Relaxed structures from a DFT study of the perfect screw dislocation in ZnSe (F-43m)

They can include metastable forms and reference structures, such as a clean host or a free molecule. Learned potentials proposed many of the starting structures, and made any amorphous part.

A clean dipole's atoms and cell (144 Se and 144 Zn atoms), relaxed in r2SCAN:
288
Lattice="21.1807 -19.5969 2.0035 20.5867 19.5969 -2.004 0 0 8.0139" pbc="T T T"
Zn 28.58 10.243 -0.781
Zn 26.258 6.978 -0.675
Zn 14.661 10.156 -0.714
Se 14.66 12.603 -0.659
Se 23.948 6.149 -0.558
Zn 19.303 6.911 -0.551
Se 19.303 9.364 -0.559
Se 26.262 9.43 -0.628
Zn 21.611 10.201 -0.531
Zn 16.963 13.426 -0.455
Se 21.601 12.652 -0.412
Zn 23.907 13.491 -0.448
Se 16.92 15.87 -0.198
Se 23.853 15.94 -0.212
Zn 19.21 16.72 -0.137
Se 1.976 -0.405 0.177
Zn 4.266 0.447 0.232
Zn 39.091 0.37 0.265
Zn 12.534 -2.881 0.414
Se 36.795 -0.483 0.354
Se 8.903 -0.366 0.427
Se 4.235 2.891 0.463
Se 31.207 -3.607 0.564
Zn 6.538 3.72 0.639
Zn 34.413 3.625 0.676
Se 6.541 6.168 0.692
Zn 31.192 -6.058 0.821
Zn 32.066 0.384 0.823
Se 34.395 6.082 0.824
Se 32.087 2.828 0.892
Zn 8.862 6.954 0.922
Zn 11.176 10.219 0.997
Se 11.204 2.828 1.111
Zn 29.746 6.954 1.082
Zn 10.308 -6.058 1.183
Zn 11.182 0.384 1.18
Se 13.511 6.082 1.179
Se 29.743 9.41 1.191
Zn 13.53 3.625 1.328
Se 27.425 6.168 1.312
Zn 15.828 6.891 1.349
Se 15.827 9.343 1.305
Se 7.991 -6.896 1.375
Se 10.323 -3.607 1.44
Zn 27.421 3.72 1.365
Zn 22.78 6.949 1.448
Zn 18.137 10.167 1.441
Zn 25.091 10.234 1.395
Se 18.174 2.82 1.52
Se 25.119 2.891 1.541
Se 20.472 6.112 1.46
Se 22.781 9.401 1.464
Se 18.129 12.617 1.544
Se 25.083 12.687 1.529
Zn 33.417 -2.881 1.59
Se 29.787 -0.366 1.576
Zn 20.479 3.66 1.569
Zn 20.431 13.457 1.606
Zn 5.561 -2.802 1.729
Se 15.911 -0.483 1.65
Zn 18.207 0.37 1.738
Se 22.859 -0.405 1.827
Zn 25.15 0.447 1.771
Se 20.381 15.904 1.841
Zn 22.675 16.754 1.826
Se 20.678 -3.693 2.166
Zn 16.046 -2.905 2.181
Zn 22.972 -2.843 2.181
Se 5.433 -0.378 2.216
Se 40.275 -0.44 2.233
Zn 0.803 0.409 2.206
Se 27.631 -3.631 2.335
Zn 20.776 -15.937 2.439
Zn 20.728 -6.14 2.401
Se 13.761 -3.74 2.424
Zn 29.907 -2.758 2.381
Zn 35.586 0.323 2.414
Zn 7.715 0.473 2.434
Se 18.471 -16.777 2.488
Se 20.769 -13.486 2.547
Se 23.078 -10.196 2.543
Se 18.426 -6.98 2.463
Se 25.38 -6.91 2.478
Zn 23.077 -12.648 2.559
Zn 18.434 -9.43 2.566
Zn 25.388 -9.363 2.612
Zn 27.695 -6.089 2.594
Se 33.301 -0.553 2.645
Se 35.573 2.787 2.641
Zn 16.125 -12.706 2.659
Se 16.124 -10.254 2.703
Zn 13.787 -6.176 2.675
Se 7.71 2.911 2.656
Se 30.04 -10.187 2.817
Se 32.356 -6.924 2.877
Zn 30.909 3.665 2.948
Zn 33.232 6.921 2.86
Zn 11.473 -9.378 3.01
Se 10.029 6.12 2.96
Se 12.34 9.376 3.036
Se 11.473 -6.924 3.134
Zn 10.025 3.665 3.063
Se 30.913 6.12 3.051
Zn 12.349 6.921 3.151
Zn 28.58 10.243 3.226
Zn 34.671 -6.176 3.336
Zn 26.258 6.978 3.332
Zn 14.661 10.156 3.293
Se 14.66 12.603 3.348
Zn 6.812 -6.089 3.417
Se 12.417 -0.553 3.365
Se 14.689 2.787 3.369
Se 28.594 2.911 3.355
Se 16.993 6.077 3.371
Se 23.948 6.149 3.449
Se 19.303 9.364 3.448
Se 26.262 9.43 3.379
Zn 16.998 3.623 3.497
Zn 23.952 3.699 3.54
Zn 19.303 6.911 3.456
Zn 21.611 10.201 3.476
Se 34.645 -3.74 3.587
Zn 9.024 -2.758 3.628
Zn 14.702 0.323 3.597
Zn 28.599 0.473 3.577
Se 21.65 2.857 3.587
Se 21.601 12.652 3.595
Zn 16.963 13.426 3.552
Zn 23.907 13.491 3.558
Se 6.748 -3.631 3.676
Zn 36.93 -2.905 3.83
Se 19.392 -0.44 3.778
Se 26.316 -0.378 3.795
Zn 21.687 0.41 3.805
Se 16.92 15.87 3.809
Se 23.853 15.94 3.795
Zn 19.21 16.72 3.87
Zn 19.507 -2.877 4.144
Se 17.217 -3.727 4.205
Se 24.15 -3.657 4.219
Se 1.976 -0.405 4.184
Zn 4.266 0.447 4.239
Zn 26.444 -2.802 4.282
Zn 39.091 0.37 4.272
Se 21.947 -16.74 4.427
Se 21.898 -6.945 4.42
Zn 12.533 -2.881 4.421
Se 36.795 -0.483 4.361
Se 8.903 -0.366 4.434
Zn 17.295 -15.974 4.517
Zn 24.249 -15.898 4.474
Zn 21.908 -9.396 4.538
Zn 17.26 -6.171 4.462
Zn 24.203 -6.106 4.456
Se 4.235 2.891 4.47
Se 17.29 -13.52 4.643
Se 24.245 -13.448 4.566
Zn 19.6 -12.686 4.559
Se 19.6 -10.233 4.567
Se 26.559 -10.167 4.635
Se 28.875 -6.896 4.636
Se 31.207 -3.607 4.571
Zn 6.538 3.72 4.646
Zn 26.555 -12.619 4.682
Zn 14.958 -9.441 4.721
Se 14.957 -6.994 4.666
Zn 34.413 3.625 4.683
Se 6.541 6.168 4.699
Zn 28.877 -9.354 4.788
Zn 31.192 -6.058 4.828
Zn 32.066 0.384 4.83
Se 34.395 6.082 4.831
Se 32.087 2.828 4.899
Zn 8.862 6.954 4.929
Se 12.637 -10.221 4.978
Zn 11.176 10.219 5.004
Se 11.204 2.828 5.118
Zn 29.746 6.954 5.089
Zn 10.308 -6.058 5.19
Zn 11.181 0.384 5.187
Se 13.511 6.082 5.187
Se 29.743 9.41 5.198
Zn 13.53 3.625 5.335
Se 27.425 6.168 5.319
Se 15.827 9.343 5.312
Se 7.992 -6.896 5.382
Se 10.323 -3.607 5.447
Zn 27.421 3.72 5.372
Zn 15.828 6.891 5.356
Zn 18.137 10.167 5.448
Zn 25.091 10.234 5.402
Se 18.174 2.82 5.527
Se 25.119 2.891 5.548
Se 20.472 6.112 5.467
Zn 22.78 6.949 5.455
Se 22.781 9.401 5.471
Se 25.083 12.687 5.536
Zn 33.417 -2.882 5.597
Se 29.787 -0.366 5.583
Zn 20.479 3.66 5.576
Se 18.129 12.617 5.551
Zn 20.431 13.457 5.613
Zn 5.561 -2.802 5.736
Se 15.911 -0.483 5.657
Zn 18.207 0.37 5.746
Se 22.859 -0.405 5.834
Zn 25.15 0.447 5.778
Se 20.381 15.904 5.848
Zn 22.675 16.754 5.833
Se 20.678 -3.693 6.173
Zn 16.046 -2.905 6.188
Zn 22.972 -2.843 6.187
Se 5.433 -0.378 6.223
Se 40.275 -0.44 6.24
Zn 0.803 0.409 6.213
Se 27.631 -3.631 6.342
Zn 20.776 -15.937 6.446
Zn 20.728 -6.14 6.408
Se 13.761 -3.74 6.431
Zn 29.907 -2.758 6.388
Zn 35.586 0.323 6.421
Zn 7.715 0.473 6.441
Se 18.471 -16.777 6.495
Se 18.426 -6.98 6.47
Se 25.38 -6.91 6.485
Se 20.769 -13.486 6.554
Zn 23.077 -12.648 6.566
Se 23.078 -10.196 6.55
Zn 18.434 -9.43 6.573
Zn 25.388 -9.363 6.619
Zn 27.695 -6.089 6.601
Se 35.573 2.787 6.648
Zn 16.125 -12.706 6.666
Se 16.124 -10.254 6.71
Zn 13.787 -6.176 6.682
Se 33.301 -0.553 6.652
Se 7.71 2.911 6.663
Se 30.04 -10.187 6.823
Se 32.356 -6.924 6.884
Zn 33.232 6.921 6.867
Zn 11.473 -9.378 7.017
Zn 30.909 3.665 6.955
Se 10.029 6.12 6.967
Se 12.34 9.376 7.043
Se 11.473 -6.924 7.141
Zn 10.025 3.666 7.07
Se 30.913 6.12 7.058
Zn 12.349 6.921 7.158
Zn 34.671 -6.176 7.343
Zn 6.812 -6.089 7.424
Se 12.417 -0.553 7.372
Se 14.689 2.786 7.377
Se 28.594 2.911 7.362
Se 16.993 6.077 7.378
Zn 16.998 3.623 7.504
Zn 23.952 3.699 7.547
Se 34.645 -3.74 7.594
Zn 9.024 -2.758 7.636
Zn 14.702 0.323 7.604
Zn 28.599 0.473 7.584
Se 21.65 2.857 7.594
Se 6.748 -3.631 7.683
Zn 36.93 -2.905 7.837
Se 19.392 -0.441 7.785
Se 26.316 -0.378 7.802
Zn 21.687 0.41 7.812
Se 17.217 -3.727 8.212
Se 24.15 -3.657 8.226
Zn 19.507 -2.877 8.151
Zn 26.444 -2.802 8.289
Se 21.947 -16.74 8.434
Se 21.898 -6.945 8.427
Zn 17.295 -15.974 8.524
Zn 24.249 -15.898 8.481
Zn 21.908 -9.396 8.545
Zn 17.26 -6.171 8.469
Zn 24.203 -6.106 8.463
Se 24.245 -13.448 8.573
Zn 19.6 -12.686 8.566
Se 19.6 -10.233 8.574
Se 26.559 -10.167 8.642
Se 28.875 -6.896 8.643
Se 17.29 -13.52 8.65
Zn 26.555 -12.619 8.689
Zn 14.958 -9.441 8.728
Se 14.957 -6.994 8.673
Zn 28.877 -9.354 8.795
Se 12.637 -10.221 8.985

A clean dipole's atoms and cell (144 Se and 144 Zn atoms), relaxed in r2SCAN:
288
Lattice="21.2817 -19.6264 2.0022 20.5827 19.6264 -2.0039 0 0 8.0139" pbc="T T T"
Zn 30.058 10.234 -0.956
Se 13.79 9.339 -0.816
Zn 13.806 6.884 -0.695
Se 27.723 9.467 -0.742
Zn 16.106 10.157 -0.653
Se 16.103 12.607 -0.659
Se 20.758 9.393 -0.564
Zn 23.064 10.237 -0.589
Zn 25.375 13.524 -0.625
Se 18.459 6.091 -0.522
Se 25.413 6.186 -0.54
Zn 20.761 6.94 -0.487
Se 23.063 12.691 -0.545
Zn 18.408 13.446 -0.543
Zn 25.417 3.744 -0.359
Se 18.391 15.896 -0.41
Zn 20.686 16.746 -0.367
Se 23.136 2.876 -0.273
Zn 18.482 3.639 -0.337
Se 20.605 19.194 -0.101
Se 20.955 -0.432 0.063
Se 27.824 -0.378 0.149
Zn 16.346 0.345 0.059
Zn 23.23 0.435 0.058
Se 14.084 -0.512 0.16
Zn 21.035 -2.881 0.329
Se 5.661 2.92 0.309
Se 25.707 -3.644 0.428
Zn 35.913 3.582 0.438
Zn 14.107 -2.932 0.54
Zn 28.035 -2.854 0.537
Se 33.61 2.725 0.649
Zn 7.931 3.798 0.584
Se 7.963 6.225 0.715
Se 30.4 -6.938 0.804
Zn 11.804 -6.17 0.909
Se 11.8 -3.733 0.936
Zn 31.243 6.938 0.907
Se 32.732 -3.733 1.028
Se 10.295 9.392 0.954
Se 31.227 9.392 1.011
Zn 32.736 -6.17 1.055
Zn 10.311 6.938 1.058
Se 9.467 -6.938 1.161
Zn 12.626 10.172 1.16
Se 12.678 2.725 1.316
Se 14.969 6.049 1.342
Se 28.896 6.225 1.251
Zn 26.552 10.276 1.282
Zn 14.934 13.42 1.334
Zn 7.103 -2.854 1.428
Zn 35.039 -2.932 1.425
Zn 28.863 3.798 1.381
Se 17.275 9.345 1.365
Se 24.24 9.441 1.407
Zn 19.582 10.189 1.436
Se 26.555 12.728 1.355
Se 4.774 -3.644 1.538
Zn 14.981 3.582 1.526
Se 21.938 6.14 1.527
Zn 17.278 6.89 1.46
Zn 24.238 6.99 1.465
Se 19.58 12.643 1.459
Zn 21.885 13.486 1.471
Se 21.864 15.94 1.616
Se 19.671 2.831 1.699
Se 26.593 2.92 1.657
Zn 21.96 3.691 1.709
Se 35.016 -0.512 1.804
Se 6.891 -0.378 1.816
Zn 37.278 0.345 1.905
Zn 2.297 0.435 1.907
Zn 19.789 0.39 2.04
Se 17.516 -0.474 2.085
Se 24.395 -0.396 2.094
Zn 12.79 0.287 2.068
Zn 26.651 0.499 2.103
Zn 8.996 0.633 2.245
Se 20.021 -16.796 2.27
Zn 22.31 -15.935 2.259
Zn 4.485 3.744 2.325
Se 22.288 -13.486 2.442
Se 22.214 -3.687 2.353
Zn 17.567 -2.919 2.365
Zn 24.516 -2.847 2.398
Se 37.122 2.779 2.388
Zn 17.627 -12.736 2.509
Zn 24.588 -12.636 2.504
Zn 19.932 -9.437 2.533
Se 19.93 -6.984 2.51
Zn 22.235 -6.14 2.497
Se 15.275 -3.764 2.535
Se 15.318 -13.578 2.627
Se 17.625 -10.281 2.603
Se 24.59 -10.186 2.561
Se 26.904 -6.898 2.614
Zn 15.284 -6.206 2.635
Se 29.238 -3.631 2.599
Se 9.142 3.006 2.612
Zn 26.901 -9.351 2.686
Se 31.712 -0.453 2.746
Zn 32.457 3.627 2.749
Zn 12.975 -9.455 2.809
Zn 29.234 -6.094 2.769
Se 12.968 -7.007 2.883
Se 32.41 6.087 2.863
Zn 10.651 -2.853 2.968
Zn 31.583 -2.853 3.004
Se 33.9 -7.007 3.089
Se 11.478 6.086 3.109
Zn 30.058 10.234 3.051
Zn 8.302 -6.094 3.203
Se 10.78 -0.454 3.225
Zn 11.524 3.627 3.223
Se 13.79 9.339 3.191
Zn 13.806 6.884 3.312
Zn 27.716 7.024 3.275
Se 27.723 9.467 3.265
Se 16.103 12.607 3.347
Se 36.208 -3.763 3.437
Se 8.306 -3.631 3.373
Se 30.074 3.006 3.36
Se 20.758 9.393 3.443
Zn 16.106 10.157 3.354
Zn 23.064 10.237 3.418
Zn 25.375 13.524 3.382
Se 18.459 6.091 3.485
Se 25.413 6.186 3.467
Zn 20.761 6.94 3.519
Se 23.063 12.691 3.462
Zn 18.408 13.446 3.464
Zn 38.499 -2.919 3.606
Zn 3.584 -2.847 3.575
Se 16.19 2.779 3.584
Zn 25.417 3.744 3.648
Se 18.391 15.896 3.597
Zn 20.686 16.746 3.64
Zn 29.929 0.633 3.727
Se 23.136 2.876 3.734
Zn 18.482 3.639 3.67
Se 38.448 -0.474 3.886
Se 3.463 -0.396 3.878
Zn 33.722 0.287 3.903
Zn 40.721 0.39 3.932
Zn 5.719 0.499 3.87
Se 20.605 19.194 3.906
Se 20.955 -0.432 4.07
Zn 16.346 0.345 4.066
Zn 23.23 0.435 4.065
Se 23.486 -16.751 4.241
Se 14.084 -0.512 4.167
Se 27.824 -0.378 4.156
Zn 18.832 -15.987 4.305
Zn 21.035 -2.881 4.336
Se 5.661 2.92 4.316
Se 18.74 -3.73 4.378
Se 25.706 -3.644 4.435
Zn 35.913 3.582 4.445
Se 18.808 -13.535 4.491
Se 25.762 -13.44 4.508
Zn 21.111 -12.686 4.456
Se 21.107 -10.233 4.532
Se 23.413 -6.935 4.513
Zn 18.758 -6.18 4.512
Zn 14.107 -2.932 4.547
Zn 28.035 -2.854 4.544
Zn 16.456 -9.47 4.622
Zn 23.414 -9.389 4.557
Se 16.453 -7.02 4.628
Zn 25.724 -6.102 4.593
Zn 7.931 3.798 4.591
Zn 14.156 -12.742 4.664
Zn 28.065 -12.603 4.7
Se 28.072 -10.159 4.71
Se 33.61 2.725 4.656
Se 7.963 6.225 4.722
Se 14.14 -10.288 4.785
Se 30.4 -6.938 4.811
Zn 30.407 -9.393 4.924
Zn 11.804 -6.17 4.916
Se 11.8 -3.733 4.943
Zn 31.243 6.938 4.914
Se 32.732 -3.733 5.036
Se 10.295 9.392 4.961
Se 31.227 9.393 5.018
Zn 32.736 -6.17 5.062
Zn 10.311 6.938 5.065
Se 9.467 -6.938 5.168
Zn 12.626 10.172 5.167
Se 12.678 2.725 5.323
Se 14.969 6.049 5.349
Se 28.896 6.225 5.258
Zn 26.552 10.276 5.289
Zn 14.934 13.42 5.34
Zn 7.103 -2.854 5.435
Zn 35.039 -2.932 5.432
Zn 28.863 3.798 5.388
Se 17.275 9.345 5.372
Se 24.24 9.441 5.414
Zn 19.582 10.189 5.443
Se 26.555 12.728 5.362
Se 4.774 -3.644 5.545
Zn 14.981 3.582 5.533
Se 21.938 6.14 5.534
Zn 17.278 6.89 5.467
Zn 24.238 6.99 5.471
Se 19.58 12.643 5.466
Zn 21.885 13.486 5.478
Se 21.864 15.94 5.623
Se 19.671 2.831 5.706
Se 26.593 2.92 5.664
Zn 21.96 3.691 5.716
Se 35.016 -0.513 5.811
Se 6.891 -0.378 5.823
Zn 37.278 0.345 5.912
Zn 2.297 0.435 5.914
Zn 19.789 0.39 6.047
Se 17.516 -0.474 6.092
Se 24.395 -0.396 6.101
Zn 12.79 0.287 6.075
Zn 26.651 0.499 6.11
Se 20.021 -16.796 6.277
Zn 22.31 -15.935 6.266
Zn 8.996 0.633 6.252
Zn 4.485 3.744 6.332
Se 22.288 -13.486 6.449
Se 22.214 -3.687 6.36
Zn 17.567 -2.919 6.372
Zn 24.516 -2.847 6.405
Se 37.122 2.779 6.395
Zn 17.627 -12.736 6.516
Zn 24.588 -12.636 6.511
Zn 19.932 -9.437 6.54
Se 19.93 -6.984 6.517
Zn 22.235 -6.14 6.504
Se 15.275 -3.764 6.542
Se 15.318 -13.577 6.634
Se 17.625 -10.281 6.61
Se 24.59 -10.186 6.568
Se 26.904 -6.898 6.621
Zn 15.284 -6.206 6.642
Se 29.238 -3.631 6.606
Se 9.142 3.007 6.619
Zn 26.901 -9.351 6.693
Zn 12.975 -9.455 6.816
Zn 29.234 -6.095 6.776
Se 31.711 -0.453 6.754
Zn 32.457 3.627 6.756
Se 12.968 -7.007 6.89
Se 32.41 6.087 6.87
Zn 10.651 -2.853 6.974
Zn 31.583 -2.853 7.011
Se 33.9 -7.007 7.096
Se 11.478 6.087 7.116
Zn 8.302 -6.094 7.21
Se 10.78 -0.453 7.232
Zn 11.525 3.627 7.23
Zn 27.716 7.024 7.282
Se 36.208 -3.764 7.444
Se 8.306 -3.631 7.38
Se 30.074 3.007 7.367
Zn 38.499 -2.919 7.613
Zn 3.584 -2.847 7.581
Se 16.19 2.779 7.591
Zn 29.929 0.633 7.734
Se 38.448 -0.474 7.893
Se 3.463 -0.396 7.885
Zn 33.722 0.287 7.91
Zn 40.721 0.39 7.938
Zn 5.719 0.499 7.877
Se 23.486 -16.751 8.248
Zn 18.832 -15.987 8.312
Se 18.74 -3.73 8.385
Se 18.808 -13.535 8.498
Se 25.762 -13.44 8.515
Zn 21.111 -12.686 8.463
Se 21.107 -10.233 8.539
Se 23.413 -6.935 8.52
Zn 18.758 -6.18 8.519
Zn 16.456 -9.47 8.629
Zn 23.414 -9.389 8.564
Se 16.453 -7.02 8.635
Zn 25.724 -6.102 8.6
Zn 14.156 -12.742 8.671
Zn 28.065 -12.603 8.707
Se 28.072 -10.159 8.717
Se 14.14 -10.288 8.792
Zn 30.407 -9.393 8.931

A clean dipole's atoms and cell (144 Se and 144 Zn atoms), relaxed in r2SCAN:
288
Lattice="21.1855 -19.5963 2.0034 20.5832 19.5963 -2.0046 0 0 8.0139" pbc="T T T"
Zn 29.999 10.216 -0.942
Se 13.763 9.344 -0.844
Zn 13.782 6.887 -0.696
Zn 27.674 6.982 -0.659
Se 27.677 9.43 -0.712
Zn 16.08 10.153 -0.675
Se 16.079 12.604 -0.719
Se 20.724 9.373 -0.563
Zn 23.032 10.211 -0.576
Se 23.032 12.663 -0.56
Zn 18.389 13.429 -0.582
Zn 25.343 13.496 -0.629
Se 18.427 6.081 -0.504
Se 25.372 6.153 -0.483
Zn 20.732 6.922 -0.455
Se 18.38 15.878 -0.479
Zn 20.682 16.719 -0.417
Zn 18.461 3.632 -0.285
Zn 25.404 3.709 -0.252
Se 23.113 2.857 -0.196
Se 20.631 19.165 -0.182
Se 20.932 -0.431 0.142
Zn 16.3 0.356 0.157
Zn 23.226 0.42 0.157
Se 5.686 2.884 0.192
Se 27.885 -0.369 0.312
Se 18.681 -3.718 0.44
Zn 20.983 -2.877 0.377
Se 14.015 -0.478 0.401
Zn 30.16 0.505 0.354
Zn 35.84 3.585 0.39
Zn 7.968 3.735 0.411
Se 25.635 -3.648 0.454
Zn 27.95 -2.827 0.571
Se 33.555 2.709 0.621
Se 7.962 6.174 0.633
Zn 14.043 -2.914 0.652
Se 30.296 -6.925 0.793
Se 32.612 -3.662 0.853
Zn 31.162 6.927 0.924
Se 10.281 9.382 0.937
Zn 11.728 -6.116 0.987
Zn 32.613 -6.116 0.977
Zn 10.278 6.927 1.04
Se 31.165 9.381 1.027
Se 11.728 -3.662 1.111
Zn 12.601 10.182 1.127
Se 9.412 -6.925 1.171
Zn 34.927 -2.914 1.312
Se 12.671 2.709 1.342
Se 14.942 6.048 1.346
Se 28.847 6.174 1.331
Se 17.245 9.339 1.348
Zn 26.51 10.24 1.308
Zn 14.912 13.417 1.269
Zn 7.066 -2.827 1.394
Se 24.201 9.411 1.425
Zn 19.555 10.173 1.432
Se 19.555 12.625 1.424
Se 26.514 12.692 1.355
Se 4.751 -3.648 1.51
Zn 17.251 6.884 1.474
Zn 24.205 6.961 1.517
Zn 21.863 13.462 1.452
Se 34.9 -0.478 1.563
Zn 9.276 0.505 1.61
Zn 14.956 3.585 1.573
Zn 28.852 3.735 1.553
Se 21.903 6.119 1.564
Se 21.852 15.914 1.571
Se 7.001 -0.369 1.653
Zn 2.342 0.42 1.807
Zn 37.184 0.356 1.806
Se 19.645 2.821 1.754
Se 26.57 2.884 1.772
Zn 21.94 3.672 1.781
Zn 19.761 0.385 2.12
Se 19.946 -16.775 2.214
Zn 22.242 -15.925 2.187
Se 17.471 -0.465 2.182
Se 24.404 -0.395 2.195
Zn 4.519 3.709 2.216
Zn 26.698 0.46 2.259
Se 37.049 2.779 2.337
Se 22.204 -13.478 2.404
Se 22.153 -3.683 2.396
Zn 17.515 -2.909 2.439
Zn 24.458 -2.844 2.432
Zn 12.786 0.38 2.397
Se 9.157 2.897 2.411
Zn 17.552 -12.712 2.494
Zn 24.506 -12.636 2.451
Se 24.502 -10.186 2.542
Zn 19.856 -9.424 2.535
Se 19.856 -6.971 2.543
Zn 22.164 -6.134 2.515
Se 31.462 -0.345 2.546
Se 15.243 -13.548 2.622
Se 17.546 -10.258 2.62
Se 26.815 -6.904 2.612
Se 15.212 -3.732 2.643
Se 29.131 -3.634 2.612
Zn 26.812 -9.356 2.659
Zn 15.214 -6.179 2.698
Zn 12.902 -9.414 2.84
Zn 29.133 -6.091 2.764
Zn 31.448 -2.795 2.804
Zn 32.32 3.646 2.806
Se 32.341 6.09 2.875
Se 12.893 -6.959 2.955
Se 33.777 -6.959 3.016
Se 11.456 6.09 3.095
Zn 29.999 10.216 3.065
Zn 8.249 -6.091 3.207
Zn 10.563 -2.795 3.167
Zn 11.436 3.646 3.165
Se 13.763 9.344 3.163
Se 36.096 -3.732 3.328
Zn 13.782 6.887 3.311
Zn 27.674 6.982 3.348
Se 27.677 9.43 3.295
Zn 16.08 10.153 3.332
Se 16.079 12.604 3.288
Se 8.247 -3.634 3.359
Se 10.578 -0.345 3.425
Se 20.724 9.373 3.444
Zn 23.032 10.211 3.431
Se 23.032 12.663 3.447
Zn 18.389 13.429 3.425
Zn 25.343 13.496 3.378
Zn 38.399 -2.909 3.532
Zn 3.574 -2.844 3.539
Se 18.427 6.081 3.503
Se 25.372 6.153 3.524
Se 18.38 15.878 3.528
Zn 33.671 0.38 3.573
Se 16.165 2.779 3.633
Se 30.041 2.897 3.559
Zn 20.732 6.922 3.552
Zn 20.682 16.719 3.59
Zn 5.814 0.46 3.712
Zn 18.461 3.632 3.722
Se 38.355 -0.465 3.789
Se 3.52 -0.395 3.776
Se 23.113 2.857 3.811
Zn 25.404 3.709 3.755
Se 20.631 19.165 3.825
Zn 40.646 0.385 3.85
Se 20.932 -0.431 4.149
Se 23.414 -16.739 4.164
Zn 16.3 0.356 4.164
Zn 23.226 0.42 4.164
Se 5.686 2.884 4.199
Zn 18.762 -15.965 4.253
Se 27.885 -0.369 4.319
Se 25.673 -13.443 4.45
Zn 21.033 -12.675 4.422
Se 18.681 -3.718 4.447
Zn 20.983 -2.877 4.384
Se 14.015 -0.478 4.408
Zn 30.16 0.505 4.361
Zn 35.84 3.585 4.397
Zn 7.968 3.735 4.418
Se 18.728 -13.515 4.472
Se 21.025 -10.223 4.531
Zn 23.333 -9.385 4.543
Se 23.333 -6.933 4.527
Zn 18.69 -6.168 4.549
Se 25.635 -3.648 4.461
Zn 27.975 -12.614 4.626
Zn 16.381 -9.444 4.643
Zn 25.644 -6.101 4.596
Zn 27.95 -2.827 4.578
Se 33.555 2.709 4.628
Se 7.963 6.174 4.64
Zn 14.084 -12.709 4.663
Se 27.978 -10.166 4.679
Se 16.38 -6.992 4.686
Zn 14.042 -2.914 4.659
Se 14.064 -10.252 4.812
Se 30.296 -6.925 4.8
Zn 30.3 -9.38 4.909
Se 32.612 -3.662 4.86
Zn 31.162 6.927 4.931
Se 10.281 9.382 4.944
Zn 11.729 -6.116 4.994
Zn 32.613 -6.116 4.984
Zn 10.278 6.927 5.047
Se 31.165 9.381 5.034
Se 11.728 -3.662 5.118
Zn 12.601 10.182 5.134
Se 9.412 -6.925 5.178
Zn 34.927 -2.914 5.319
Se 12.671 2.709 5.349
Se 28.847 6.174 5.338
Zn 26.51 10.24 5.315
Zn 14.912 13.417 5.276
Zn 7.066 -2.827 5.401
Se 14.942 6.048 5.353
Se 17.245 9.339 5.355
Se 24.201 9.411 5.432
Zn 19.555 10.173 5.439
Se 19.555 12.625 5.431
Se 26.514 12.692 5.362
Se 4.751 -3.648 5.517
Zn 17.251 6.884 5.481
Zn 24.205 6.961 5.524
Zn 21.863 13.462 5.459
Se 34.9 -0.478 5.57
Zn 9.276 0.505 5.617
Zn 14.956 3.585 5.58
Zn 28.852 3.735 5.56
Se 21.903 6.119 5.57
Se 21.852 15.914 5.578
Se 7.001 -0.369 5.66
Zn 2.342 0.42 5.814
Zn 37.184 0.356 5.813
Se 19.645 2.821 5.761
Se 26.57 2.884 5.778
Zn 21.94 3.672 5.788
Zn 19.761 0.385 6.127
Se 19.946 -16.775 6.221
Zn 22.242 -15.925 6.194
Se 17.471 -0.466 6.189
Se 24.404 -0.395 6.202
Zn 4.519 3.709 6.223
Zn 26.698 0.46 6.266
Se 37.049 2.779 6.344
Se 22.204 -13.478 6.411
Se 22.153 -3.683 6.403
Zn 17.515 -2.909 6.446
Zn 24.459 -2.844 6.439
Zn 12.786 0.379 6.404
Se 9.157 2.897 6.418
Zn 17.552 -12.712 6.501
Zn 24.506 -12.636 6.458
Se 24.502 -10.186 6.549
Zn 19.856 -9.424 6.543
Zn 22.164 -6.134 6.522
Se 15.243 -13.548 6.629
Se 17.546 -10.258 6.627
Se 19.856 -6.971 6.55
Se 26.815 -6.904 6.619
Se 15.212 -3.732 6.65
Se 29.131 -3.634 6.619
Se 31.462 -0.345 6.553
Zn 26.812 -9.357 6.666
Zn 15.214 -6.179 6.705
Zn 12.902 -9.414 6.848
Zn 29.133 -6.091 6.771
Zn 31.448 -2.795 6.811
Zn 32.32 3.646 6.813
Se 32.341 6.09 6.882
Se 12.893 -6.959 6.962
Se 33.777 -6.959 7.023
Se 11.456 6.09 7.102
Zn 8.249 -6.091 7.214
Zn 10.563 -2.795 7.174
Zn 11.436 3.646 7.172
Se 36.096 -3.732 7.335
Se 8.247 -3.634 7.366
Se 10.578 -0.345 7.432
Zn 38.399 -2.909 7.539
Zn 3.574 -2.844 7.546
Zn 33.671 0.38 7.581
Se 16.165 2.779 7.64
Se 30.041 2.897 7.566
Zn 5.814 0.46 7.719
Se 38.355 -0.465 7.796
Se 3.52 -0.395 7.783
Zn 40.646 0.385 7.857
Se 23.414 -16.739 8.171
Zn 18.762 -15.965 8.26
Zn 21.033 -12.675 8.43
Se 18.728 -13.515 8.479
Se 25.673 -13.443 8.457
Se 21.025 -10.223 8.538
Zn 23.333 -9.386 8.55
Se 23.333 -6.933 8.534
Zn 27.975 -12.614 8.633
Zn 16.381 -9.444 8.65
Zn 18.69 -6.168 8.557
Zn 25.644 -6.101 8.603
Zn 14.084 -12.709 8.671
Se 27.978 -10.166 8.686
Se 16.38 -6.992 8.693
Se 14.064 -10.252 8.819
Zn 30.3 -9.38 8.916
